Relaxed structures: Fd-3m MgAl2O4(110) on Pbam Bi2Al4O9(010)

1 cell of MgAl2O4(110) on 1 of Bi2Al4O9(010), with [1-10] along [001]; the film is strained by −0.4% and −4.5% in the plane and +2.2% along its normal. The learned potential PET-MAD placed the film on the substrate, for up to three pairs of terminations. DFT then relaxed up to 6 Å on each side of the interface, with the rest of the substrate held and the rest of the film rigid, and the same atoms of each slab alone.

The interface (48 Al, 10 Bi, 14 Mg and 101 O atoms), relaxed in r2SCAN+rVV10:
173
Lattice="5.6766 0 0 0 7.6954 0 0 0 57.6" pbc="T T F"
Bi 5.572 1.95 7.106
O 1.671 2.85 7.353
O 4.438 3.17 8.28
Al 2.818 2.617 8.637
O 0.07 0.734 8.863
O 2.887 0.828 8.926
Al 1.49 7.62 9.791
Al 4.265 7.638 9.8
O 2.351 3.442 10.108
O 2.864 6.432 10.169
O 0.027 6.534 10.253
Bi 0.128 2.687 10.995
Al 2.767 4.877 11.009
O 1.446 0.922 11.346
O 4.269 0.934 11.337
O 4.231 4.781 12.036
O 1.386 4.856 12.127
Al 2.868 1.151 12.421
Bi 5.615 6.415 12.394
O 2.83 2.782 13.048
O 0 2.746 13.182
O 2.838 0 13.736
Al 1.477 3.848 13.736
Al 4.199 3.848 13.736
O 0 4.949 14.291
O 2.838 4.905 14.442
Al 2.838 6.551 15.05
Bi 0 1.285 15.074
O 1.421 2.874 15.406
O 4.256 2.874 15.406
O 1.421 6.722 16.117
O 4.256 6.722 16.117
Bi 0 5.132 16.45
Al 2.838 2.703 16.474
O 2.838 1.058 17.081
O 0 1.102 17.233
Al 1.477 0 17.787
Al 4.199 0 17.787
O 2.838 3.848 17.787
O 0 6.594 18.341
O 2.838 6.638 18.493
Bi 0 2.563 19.124
Al 2.838 4.992 19.1
O 1.421 0.974 19.457
O 4.256 0.974 19.457
O 1.421 4.821 20.168
O 4.256 4.821 20.168
Al 2.838 1.145 20.525
Bi 0 6.411 20.501
O 2.838 2.79 21.132
O 0 2.746 21.284
O 2.838 0 21.838
Al 1.477 3.848 21.838
Al 4.199 3.848 21.838
O 0.008 4.947 22.433
O 2.837 4.909 22.519
Al 2.855 6.536 23.139
Bi 5.656 1.31 23.211
O 1.407 2.881 23.497
O 4.25 2.903 23.527
O 1.433 6.743 24.209
O 4.269 6.73 24.214
Al 2.814 2.815 24.597
Bi 0.061 5.062 24.581
O 2.847 1.213 25.35
O 0.008 1.144 25.36
O 2.669 4.216 25.592
Al 1.467 0.031 25.777
Al 4.23 0.023 25.77
O 0.012 6.814 26.596
O 2.85 6.834 26.621
Al 2.882 5.092 27.08
O 4.355 4.648 28.017
O 1.755 4.767 28.394
Bi 5.64 6.178 28.699
Al 3.171 4.714 29.649
O 3.594 6.493 29.583
O 3.257 2.871 29.984
O 4.587 4.62 31.095
Mg 3.327 7.63 31.07
O 2.104 4.711 31.203
O 4.855 1.048 31.349
Al 2.043 2.756 31.308
Al 4.576 2.768 31.254
O 1.8 1.025 31.386
Mg 0.469 5.199 31.9
O 0.489 2.976 32.327
Al 0.477 0.888 32.571
O 3.331 2.993 32.604
Al 3.331 4.825 32.654
O 3.344 6.653 32.865
O 0.491 6.772 32.907
O 2.056 4.85 34.118
O 4.624 4.848 34.1
Al 1.92 6.742 34.148
O 1.722 0.904 34.175
O 4.946 0.906 34.167
Mg 3.333 1.892 34.159
Mg 0.502 3.684 34.171
Al 4.75 6.74 34.153
O 3.335 6.633 35.433
O 0.498 6.769 35.431
Al 0.498 0.93 35.616
Al 3.336 4.777 35.617
O 0.497 2.786 35.8
O 3.336 2.921 35.801
O 1.746 0.99 37.073
O 4.927 0.988 37.073
Al 1.916 2.854 37.073
Al 4.755 2.853 37.073
O 2.087 4.719 37.074
O 4.584 4.718 37.074
Mg 0.496 5.771 37.073
Mg 3.336 7.633 37.074
O 0.497 2.785 38.347
O 3.336 2.921 38.345
Al 0.498 0.93 38.531
Al 3.336 4.778 38.53
O 3.335 6.634 38.714
O 0.498 6.769 38.716
O 1.746 0.87 39.988
O 4.925 0.871 39.988
Mg 3.334 1.923 39.987
Mg 0.498 3.786 39.988
O 2.089 4.835 39.987
O 4.585 4.838 39.987
Al 1.917 6.701 39.988
Al 4.755 6.702 39.987
O 3.335 6.633 41.261
O 0.498 6.769 41.259
Al 0.498 0.93 41.444
Al 3.336 4.777 41.445
O 0.497 2.786 41.628
O 3.336 2.921 41.63
O 1.746 0.99 42.901
O 4.927 0.988 42.901
Al 1.916 2.854 42.902
Al 4.755 2.853 42.902
O 2.087 4.719 42.903
O 4.584 4.718 42.902
Mg 0.496 5.771 42.901
Mg 3.336 7.633 42.902
O 0.497 2.785 44.175
O 3.336 2.921 44.173
Al 0.498 0.93 44.359
Al 3.336 4.778 44.359
O 3.335 6.634 44.543
O 0.498 6.769 44.544
O 1.727 0.867 45.808
O 4.946 0.871 45.806
Mg 3.335 1.846 45.758
Mg 0.498 3.758 45.843
O 2.077 4.839 45.79
O 4.593 4.837 45.784
Al 1.916 6.714 45.823
Al 4.757 6.716 45.822
O 3.336 6.621 47.132
O 0.499 6.738 47.084
Al 3.336 4.796 47.166
O 3.319 2.956 47.319
Al 0.505 0.88 47.353
O 0.503 2.786 47.552
O 4.868 0.981 48.628
Al 2.03 2.73 48.596
Al 4.637 2.724 48.569
O 4.671 4.619 48.645
O 1.808 0.979 48.651
O 1.981 4.645 48.712
Mg 0.466 5.849 48.756
Mg 3.346 7.601 49.01
O 3.347 2.949 49.931
Al 3.356 4.746 49.89
O 3.464 6.321 50.446

The strained slab of Fd-3m MgAl2O4(110) alone (28 Al, 14 Mg and 56 O atoms), relaxed in r2SCAN+rVV10:
98
Lattice="5.6766 0 0 0 7.6954 0 0 0 34.56" pbc="T T F"
O 4.141 6.353 6.923
O 3.438 3.043 7.202
Al 3.443 4.833 7.293
O 1.843 4.778 8.096
Mg 0.217 6.018 8.201
Mg 3.372 7.664 8.184
O 1.817 1.072 8.407
Al 2.003 2.852 8.445
O 4.856 1.058 8.575
Al 4.617 2.785 8.623
O 4.613 4.64 8.684
O 0.527 2.862 9.571
Al 0.549 0.948 9.764
O 3.219 3.031 9.816
O 3.342 6.671 10.022
O 0.506 6.795 10.014
Al 3.411 4.844 10.058
O 1.741 0.931 11.312
O 4.963 0.953 11.342
Mg 0.532 3.816 11.287
Al 1.919 6.777 11.307
Al 4.782 6.801 11.325
Mg 3.341 1.919 11.388
O 2.097 4.91 11.356
O 4.631 4.903 11.411
O 3.353 6.71 12.61
O 0.515 6.846 12.608
Al 0.515 1.007 12.793
Al 3.353 4.855 12.793
O 0.514 2.863 12.977
O 3.354 2.999 12.978
O 1.764 1.067 14.25
O 4.944 1.065 14.249
Mg 0.513 5.848 14.25
Mg 3.354 0.015 14.25
Al 1.934 2.931 14.25
Al 4.772 2.93 14.25
O 2.104 4.796 14.251
O 4.601 4.795 14.25
O 0.514 2.862 15.524
O 3.354 2.998 15.522
Al 0.515 1.007 15.707
Al 3.353 4.855 15.707
O 3.353 6.711 15.891
O 0.515 6.846 15.893
O 1.763 0.947 17.165
O 4.942 0.949 17.165
Mg 3.352 2 17.164
Mg 0.515 3.863 17.165
O 2.106 4.913 17.164
O 4.602 4.915 17.164
Al 1.934 6.778 17.164
Al 4.772 6.779 17.164
O 3.353 6.71 18.438
O 0.515 6.846 18.436
Al 0.515 1.007 18.621
Al 3.353 4.855 18.622
O 0.514 2.863 18.805
O 3.354 2.999 18.807
Mg 3.354 0.015 20.079
O 1.764 1.067 20.078
O 4.944 1.065 20.078
Al 1.934 2.931 20.078
Al 4.772 2.93 20.079
O 2.104 4.796 20.079
O 4.601 4.795 20.079
Mg 0.513 5.848 20.078
O 0.514 2.862 21.352
O 3.354 2.998 21.35
Al 0.515 1.007 21.536
Al 3.353 4.855 21.535
O 3.353 6.711 21.72
O 0.515 6.846 21.721
Mg 3.353 1.923 22.934
O 1.744 0.945 22.985
O 4.964 0.948 22.983
Mg 0.516 3.835 23.02
O 2.094 4.916 22.966
O 4.611 4.914 22.961
Al 1.933 6.791 23
Al 4.774 6.793 22.999
Al 3.353 4.874 24.343
O 3.353 6.698 24.308
O 0.516 6.815 24.261
Al 0.523 0.957 24.53
O 3.337 3.033 24.495
O 0.521 2.863 24.728
Al 4.654 2.801 25.746
O 1.826 1.056 25.828
O 4.885 1.058 25.804
Al 2.047 2.807 25.773
O 4.689 4.696 25.822
O 1.998 4.723 25.889
Mg 0.483 5.927 25.933
Mg 3.364 7.678 26.186
O 3.364 3.027 27.108
Al 3.374 4.824 27.067
O 3.481 6.398 27.622
